Relaxed structures from a DFT study of the etch step (*N)2Si(OH)2 + H2O(g) → (*N)Si(OH)3 + *NH (H2O breaking the Si-N back bond; once the site has reacted with 1 H2O) on amorphous Si3N4 with 4.3 NH2 and 4.3 NH per nm²

They can include metastable forms, forms that only their symmetry keeps from distorting, and reference structures, such as a clean host or a free molecule. Many lattices were held, and may come from another functional. Learned potentials proposed many of the starting structures, and made any amorphous part.

A slab (31 H, 45 N, 3 O and 31 Si atoms), relaxed in r2SCAN+rVV10 with the first 39 atoms held:
110
Lattice="10.7284 0 0 0.5929 10.8538 0 0 0 25" pbc="T T F"
H 2.188 4.547 6
H 5.754 2.33 6.18
H 10.494 4.261 6.169
H 3.997 7.335 6.398
H 6.981 8.052 6.418
H 3.483 2.948 6.589
H 6.258 10.457 6.727
H 5.228 4.859 6.786
Si 1.007 4.577 6.898
H 1.956 8.568 7.009
H 10.335 1.802 7.179
N 3.734 6.919 7.282
Si 5.192 1.868 7.478
N 3.711 2.662 7.536
N 8.811 6.255 7.483
H 2.967 10.382 7.474
N 5.474 0.144 7.553
H 8.732 0.884 7.606
H 11.187 8.916 7.608
N 0.959 6.191 7.706
Si 7.428 7.49 7.714
N 8.138 0.096 7.828
Si 4.791 5.75 7.882
Si 2.231 7.385 7.867
N 10.335 8.554 8.019
N 1.193 3.546 8.275
Si 10.277 6.88 8.401
N 3.258 10.443 8.433
Si 10.619 2.415 8.501
N 6.178 6.616 8.522
Si 6.697 0.455 8.707
N 6.376 2.136 8.839
Si 2.889 3.427 8.774
Si 9.291 9.658 8.783
Si 8.696 4.95 8.914
N 7.897 8.588 8.904
N 9.094 3.269 8.985
N 3.942 4.813 9.137
N 2.371 7.853 9.543
N 0.522 1.116 9.547
Si 2.245 0.792 9.629
Si 3.489 9.26 9.621
Si 7.49 3.025 9.846
N 9.812 5.958 9.783
N 7.278 4.737 9.899
N 4.978 8.617 9.997
Si 6.641 8.91 10.043
N 2.975 2.3 10.081
Si 6.434 6.198 10.217
N 7.102 10.524 10.34
N 9.644 10.502 10.325
Si 3.926 5.101 10.809
N 3.41 10.545 10.805
Si 10.53 0.244 10.902
N 2.296 5.443 11.116
Si 1.936 7.129 11.075
N 7.056 7.581 11.093
H 0.364 3.688 11.186
N 5.03 6.273 11.252
Si 10.03 5.74 11.449
N 7.729 2.417 11.461
Si 8.417 10.32 11.517
N 4.597 3.794 11.616
Si 4.697 7.932 11.61
N 0.958 9.658 11.632
Si 3.614 2.459 11.705
N 10.335 4.053 11.762
N 11.099 7.048 11.759
H 1.883 5.028 11.942
N 4.726 1.238 12.201
N 10.521 1.366 12.244
N 3.031 7.968 12.165
Si 9.342 2.699 12.299
Si 4.367 10.68 12.258
Si 10.623 8.553 12.447
N 8.948 8.852 12.395
Si 6.405 1.735 12.544
H 5.02 4.077 12.493
N 8.75 6.025 12.545
Si 7.913 7.493 12.556
N 5.27 9.259 12.574
N 7.369 0.367 12.901
N 2.364 2.648 12.941
Si 2.131 9.329 12.871
H 8.561 5.294 13.226
Si 1.252 1.328 13.311
N 2.945 10.778 13.32
H 0.438 4.468 13.523
H 5.749 9.096 13.456
H 3.308 5.862 13.601
H 7.866 10.66 13.737
N 6.147 2.774 13.877
N 8.951 3.153 13.92
N 0.848 8.768 13.899
O 3.603 5.038 14.016
N 6.987 7.591 14.025
H 6.763 3.522 14.151
Si 2.458 3.863 14.175
H 6.313 6.848 14.181
O 1.031 4.647 14.282
H 8.354 2.495 14.41
H 5.277 2.748 14.388
H 9.797 3.244 14.482
H 0.95 8.044 14.598
N 0.593 1.552 14.875
H 7.559 7.673 14.857
H 10.503 0.983 15.051
H 1.247 1.476 15.643
O 2.93 3.103 15.554
H 3.174 3.694 16.272

A slab (31 H, 45 N, 3 O and 31 Si atoms), relaxed in r2SCAN+rVV10 with the first 39 atoms held:
110
Lattice="10.7284 0 0 0.5929 10.8538 0 0 0 25" pbc="T T F"
H 2.188 4.547 6
H 5.754 2.33 6.18
H 10.494 4.26 6.169
H 3.997 7.335 6.398
H 6.981 8.052 6.418
H 3.483 2.948 6.589
H 6.258 10.457 6.727
H 5.228 4.858 6.786
Si 1.007 4.578 6.898
H 1.956 8.568 7.009
H 10.335 1.802 7.178
N 3.734 6.919 7.282
Si 5.192 1.868 7.478
N 3.711 2.662 7.536
N 8.811 6.255 7.483
H 2.967 10.382 7.474
N 5.474 0.144 7.553
H 8.732 0.884 7.606
H 11.187 8.916 7.608
N 0.959 6.191 7.706
Si 7.428 7.49 7.714
N 8.138 0.096 7.828
Si 4.791 5.75 7.882
Si 2.231 7.385 7.867
N 10.335 8.554 8.019
N 1.193 3.546 8.276
Si 10.277 6.88 8.401
N 3.258 10.443 8.433
Si 10.619 2.415 8.501
N 6.178 6.616 8.522
Si 6.696 0.455 8.708
N 6.376 2.136 8.84
Si 2.89 3.427 8.774
Si 9.291 9.658 8.783
Si 8.696 4.95 8.914
N 7.897 8.588 8.904
N 9.094 3.269 8.985
N 3.942 4.813 9.137
N 2.371 7.853 9.543
N 0.521 1.115 9.545
Si 2.246 0.793 9.628
Si 3.487 9.261 9.622
Si 7.489 3.025 9.847
N 9.812 5.959 9.781
N 7.28 4.738 9.9
N 4.977 8.619 9.997
Si 6.64 8.912 10.042
N 2.978 2.298 10.078
Si 6.435 6.199 10.216
N 7.101 10.525 10.342
N 9.643 10.5 10.326
Si 3.927 5.098 10.81
N 3.406 10.546 10.808
Si 10.528 0.245 10.901
N 2.293 5.438 11.108
Si 1.936 7.123 11.071
N 7.052 7.584 11.094
H 0.353 3.694 11.177
N 5.031 6.271 11.25
Si 10.025 5.747 11.447
N 7.729 2.419 11.464
Si 8.415 10.322 11.52
N 4.589 3.792 11.623
Si 4.7 7.929 11.608
N 0.954 9.662 11.644
Si 3.6 2.46 11.711
N 10.328 4.059 11.759
N 11.099 7.048 11.76
H 1.895 5.017 11.938
N 4.72 1.24 12.207
N 10.517 1.373 12.238
N 3.032 7.962 12.16
Si 9.343 2.698 12.295
Si 4.367 10.679 12.26
N 8.948 8.854 12.4
H 4.999 4.076 12.507
N 8.75 6.033 12.546
Si 10.622 8.552 12.454
Si 6.398 1.739 12.553
Si 7.907 7.5 12.56
N 5.269 9.258 12.573
N 7.369 0.371 12.903
N 2.339 2.639 12.928
Si 2.134 9.312 12.868
H 8.511 5.287 13.19
Si 1.256 1.303 13.302
N 2.945 10.76 13.328
H 0.461 4.428 13.417
H 5.747 9.094 13.456
H 3.244 5.835 13.631
H 7.879 10.67 13.744
N 6.145 2.78 13.881
N 8.967 3.158 13.918
N 0.86 8.744 13.905
O 3.544 5.001 14.016
N 6.984 7.596 14.027
H 6.781 3.507 14.163
Si 2.421 3.825 14.22
H 6.308 6.857 14.195
O 0.93 4.511 14.279
H 5.294 2.747 14.423
H 9.724 3.576 14.449
H 8.431 2.52 14.491
H 0.972 7.992 14.573
H 7.551 7.699 14.861
N 0.739 1.368 14.955
H 10.54 1.734 15.127
H 0.807 0.447 15.375
O 2.857 3.158 15.634
H 2.264 2.402 15.807
